Relaxed structures: Cmc21 Cs2Se3(010) on Fd-3m Si(110)

2 cells of Cs2Se3(010) on 6 of Si(110), with [100] along [1-10]; the film is strained by −0.3% and −3.5% in the plane and +1.9% along its normal. The learned potential PET-MAD placed the film on the substrate, for up to three pairs of terminations. DFT then relaxed up to 6 Å on each side of the interface, with the rest of the substrate held and the rest of the film rigid, and the same atoms of each slab alone.

The interface (32 Cs, 12 H, 48 Se and 144 Si atoms), relaxed in r2SCAN+rVV10:
236
Lattice="7.6806 0 0 0 16.293 0 0 0 60.48" pbc="T T F"
H 0.008 2.223 6.917
H 3.848 2.223 6.917
H 1.932 4.58 6.917
H 5.772 4.58 6.917
H 0.008 7.654 6.917
H 3.848 7.654 6.917
H 1.932 10.011 6.917
H 5.772 10.011 6.917
H 0.008 13.085 6.917
H 3.848 13.085 6.917
H 1.932 15.443 6.917
H 5.772 15.443 6.917
Si 1.927 0.02 8.133
Si 5.768 0.02 8.133
Si 0.008 1.355 8.134
Si 3.849 1.355 8.134
Si 1.927 5.451 8.133
Si 5.768 5.451 8.133
Si 0.008 6.786 8.134
Si 3.849 6.786 8.134
Si 1.927 10.882 8.133
Si 5.768 10.882 8.133
Si 0.008 12.217 8.134
Si 3.849 12.217 8.134
Si 0.006 2.723 10.033
Si 3.846 2.723 10.033
Si 1.927 4.077 10.032
Si 5.767 4.077 10.032
Si 0.006 8.154 10.033
Si 3.846 8.154 10.033
Si 1.927 9.508 10.032
Si 5.767 9.508 10.032
Si 0.006 13.585 10.033
Si 3.846 13.585 10.033
Si 1.927 14.939 10.032
Si 5.767 14.939 10.032
Si 1.922 0.004 11.947
Si 5.763 0.004 11.947
Si 0.004 1.359 11.946
Si 3.844 1.359 11.946
Si 1.922 5.435 11.947
Si 5.763 5.435 11.947
Si 0.004 6.79 11.946
Si 3.844 6.79 11.946
Si 1.922 10.866 11.947
Si 5.763 10.866 11.947
Si 0.004 12.221 11.946
Si 3.844 12.221 11.946
Si 0 2.716 13.86
Si 3.84 2.716 13.86
Si 1.92 4.073 13.86
Si 5.76 4.073 13.86
Si 0 8.146 13.86
Si 3.84 8.146 13.86
Si 1.92 9.504 13.86
Si 5.76 9.504 13.86
Si 0 13.578 13.86
Si 3.84 13.578 13.86
Si 1.92 14.935 13.86
Si 5.76 14.935 13.86
Si 1.92 0 15.78
Si 5.76 0 15.78
Si 0 1.358 15.78
Si 3.84 1.358 15.78
Si 1.92 5.431 15.78
Si 5.76 5.431 15.78
Si 0 6.789 15.78
Si 3.84 6.789 15.78
Si 1.92 10.862 15.78
Si 5.76 10.862 15.78
Si 0 12.22 15.78
Si 3.84 12.22 15.78
Si 0 2.716 17.701
Si 3.84 2.716 17.701
Si 1.92 4.073 17.701
Si 5.76 4.073 17.701
Si 0 8.146 17.701
Si 3.84 8.146 17.701
Si 1.92 9.504 17.701
Si 5.76 9.504 17.701
Si 0 13.578 17.701
Si 3.84 13.578 17.701
Si 1.92 14.935 17.701
Si 5.76 14.935 17.701
Si 1.92 0 19.621
Si 5.76 0 19.621
Si 0 1.358 19.621
Si 3.84 1.358 19.621
Si 1.92 5.431 19.621
Si 5.76 5.431 19.621
Si 0 6.789 19.621
Si 3.84 6.789 19.621
Si 1.92 10.862 19.621
Si 5.76 10.862 19.621
Si 0 12.22 19.621
Si 3.84 12.22 19.621
Si 0 2.716 21.541
Si 3.84 2.716 21.541
Si 1.92 4.073 21.541
Si 5.76 4.073 21.541
Si 0 8.146 21.541
Si 3.84 8.146 21.541
Si 1.92 9.504 21.541
Si 5.76 9.504 21.541
Si 0 13.578 21.541
Si 3.84 13.578 21.541
Si 1.92 14.935 21.541
Si 5.76 14.935 21.541
Si 1.92 0 23.461
Si 5.76 0 23.461
Si 0 1.358 23.461
Si 3.84 1.358 23.461
Si 1.92 5.431 23.461
Si 5.76 5.431 23.461
Si 0 6.789 23.461
Si 3.84 6.789 23.461
Si 1.92 10.862 23.461
Si 5.76 10.862 23.461
Si 0 12.22 23.461
Si 3.84 12.22 23.461
Si 1.92 3.997 25.312
Si 1.919 14.939 25.344
Si 3.861 2.687 25.386
Si 7.658 2.687 25.386
Si 5.759 4.057 25.35
Si 0.005 8.141 25.421
Si 3.836 8.14 25.421
Si 1.92 9.535 25.438
Si 5.76 9.523 25.435
Si 3.84 13.594 25.4
Si 7.678 13.594 25.4
Si 5.759 14.956 25.405
Si 1.919 0.082 27.186
Si 1.922 5.307 27.24
Si 3.875 1.388 27.343
Si 7.641 1.388 27.342
Si 5.761 5.349 27.319
Si 0.019 6.644 27.285
Si 3.822 6.647 27.286
Si 5.758 11.017 27.313
Si 1.918 10.92 27.371
Si 0.02 12.309 27.389
Si 3.816 12.31 27.388
Si 5.758 16.251 27.373
Si 1.926 3.602 28.791
Si 5.766 3.559 28.802
Si 5.752 9.272 28.791
Si 0.115 8.31 28.852
Si 3.714 8.304 28.865
Si 1.922 14.844 28.862
Si 3.951 13.812 29.238
Si 7.573 13.814 29.236
Si 1.914 9.656 29.348
Si 0.025 2.464 29.484
Si 3.827 2.465 29.486
Si 5.761 15.302 29.556
Se 3.896 13.214 31.547
Se 7.643 13.241 31.55
Cs 1.943 0.184 32.037
Se 1.921 11.964 32.142
Cs 1.931 7.262 32.214
Cs 5.825 10.071 32.194
Cs 5.774 1.686 32.42
Se 0.13 4.499 33.391
Se 3.961 4.654 33.369
Se 2.1 3.285 33.929
Se 5.831 15.168 34.535
Se 5.805 7.452 34.612
Se 3.886 8.82 35.034
Se 0.049 8.814 35.06
Se 0.071 0.112 35.194
Se 3.89 0.084 35.187
Cs 1.961 13.46 35.755
Cs 5.814 3.283 36.006
Cs 5.811 11.693 35.981
Cs 1.99 5.898 36.197
Cs 1.978 1.591 37.962
Cs 1.978 9.738 37.962
Cs 5.816 7.527 38.152
Cs 5.816 15.673 38.152
Se 3.953 4.449 38.97
Se 0 4.462 38.977
Se 0 12.609 38.977
Se 3.953 12.596 38.97
Se 5.82 3.068 39.496
Se 5.82 11.215 39.496
Se 1.981 7.143 40.44
Se 1.981 15.289 40.44
Se 0.115 0.38 40.958
Se 3.838 0.392 40.958
Se 0.115 8.527 40.958
Se 3.838 8.539 40.958
Cs 1.974 3.454 41.786
Cs 1.974 11.6 41.786
Cs 5.817 5.668 41.963
Cs 5.817 13.815 41.963
Cs 5.818 1.591 43.813
Cs 5.818 9.738 43.813
Cs 1.976 7.527 44.003
Cs 1.976 15.673 44.003
Se 0.113 4.449 44.822
Se 3.841 4.462 44.829
Se 0.113 12.596 44.822
Se 3.841 12.609 44.829
Se 1.98 3.068 45.347
Se 1.98 11.215 45.347
Se 5.822 7.143 46.291
Se 5.822 15.289 46.291
Se 3.955 0.38 46.809
Se 7.679 0.392 46.809
Se 3.955 8.527 46.809
Se 7.679 8.539 46.809
Cs 5.814 3.454 47.637
Cs 5.814 11.6 47.637
Cs 1.976 5.668 47.814
Cs 1.976 13.815 47.814
Cs 1.978 1.565 49.684
Cs 1.978 9.711 49.684
Cs 5.823 7.538 49.821
Cs 5.823 15.684 49.821
Se 0.023 4.471 50.735
Se 3.92 4.469 50.733
Se 0.023 12.618 50.735
Se 3.92 12.616 50.733
Se 5.81 3.086 51.215
Se 5.81 11.232 51.215
Se 1.98 7.195 52.24
Se 1.98 15.341 52.24
Se 0.085 0.426 52.664
Se 3.869 0.437 52.654
Se 0.085 8.572 52.664
Se 3.869 8.583 52.654
Cs 1.975 3.278 53.495
Cs 5.813 5.84 53.541
Cs 1.975 11.424 53.495
Cs 5.813 13.986 53.541

The strained slab of Cmc21 Cs2Se3(010) alone (32 Cs and 48 Se atoms), relaxed in r2SCAN+rVV10:
80
Lattice="7.6806 0 0 0 16.293 0 0 0 34.56" pbc="T T F"
Cs 5.827 1.718 6.67
Cs 1.984 7.352 6.718
Cs 5.817 9.868 6.673
Cs 1.976 15.5 6.719
Se 0.088 4.501 7.502
Se 3.879 4.499 7.5
Se 0.088 12.645 7.504
Se 3.879 12.653 7.509
Se 1.983 3.119 7.939
Se 1.986 11.268 7.945
Se 5.818 7.13 8.98
Se 5.818 15.278 8.982
Se 0.023 0.376 9.462
Se 3.936 0.382 9.459
Se 0.024 8.52 9.46
Se 3.936 8.525 9.462
Cs 5.825 3.448 10.339
Cs 5.828 11.592 10.341
Cs 1.987 5.617 10.48
Cs 1.985 13.768 10.485
Cs 1.982 1.586 12.351
Cs 1.982 9.733 12.351
Cs 5.82 7.522 12.541
Cs 5.82 15.668 12.541
Se 3.957 4.444 13.359
Se 0.004 4.457 13.366
Se 0.004 12.604 13.366
Se 3.957 12.591 13.359
Se 5.824 3.063 13.885
Se 5.824 11.21 13.885
Se 1.985 7.137 14.829
Se 1.985 15.284 14.829
Se 0.119 0.375 15.347
Se 3.842 0.387 15.346
Se 0.119 8.522 15.347
Se 3.842 8.534 15.346
Cs 1.978 3.449 16.174
Cs 1.978 11.595 16.174
Cs 5.821 5.663 16.352
Cs 5.821 13.809 16.352
Cs 5.822 1.586 18.202
Cs 5.822 9.733 18.202
Cs 1.98 7.522 18.392
Cs 1.98 15.668 18.392
Se 0.117 4.444 19.21
Se 3.845 4.457 19.217
Se 0.117 12.591 19.21
Se 3.845 12.604 19.217
Se 1.984 3.063 19.736
Se 1.984 11.21 19.736
Se 5.825 7.137 20.68
Se 5.825 15.284 20.68
Se 0.002 0.387 21.198
Se 3.959 0.375 21.198
Se 0.002 8.534 21.198
Se 3.959 8.522 21.198
Cs 5.818 3.449 22.026
Cs 5.818 11.595 22.026
Cs 1.98 5.663 22.203
Cs 1.98 13.809 22.203
Cs 1.982 1.56 24.073
Cs 1.982 9.706 24.073
Cs 5.827 7.533 24.21
Cs 5.827 15.679 24.21
Se 0.027 4.466 25.123
Se 3.924 4.464 25.122
Se 0.027 12.612 25.123
Se 3.924 12.611 25.122
Se 5.814 3.08 25.604
Se 5.814 11.227 25.604
Se 1.984 7.19 26.629
Se 1.984 15.336 26.629
Se 3.873 0.432 27.043
Se 3.873 8.578 27.043
Se 0.089 0.421 27.053
Se 0.089 8.567 27.053
Cs 1.979 3.273 27.884
Cs 5.817 5.835 27.93
Cs 1.979 11.419 27.884
Cs 5.817 13.981 27.93
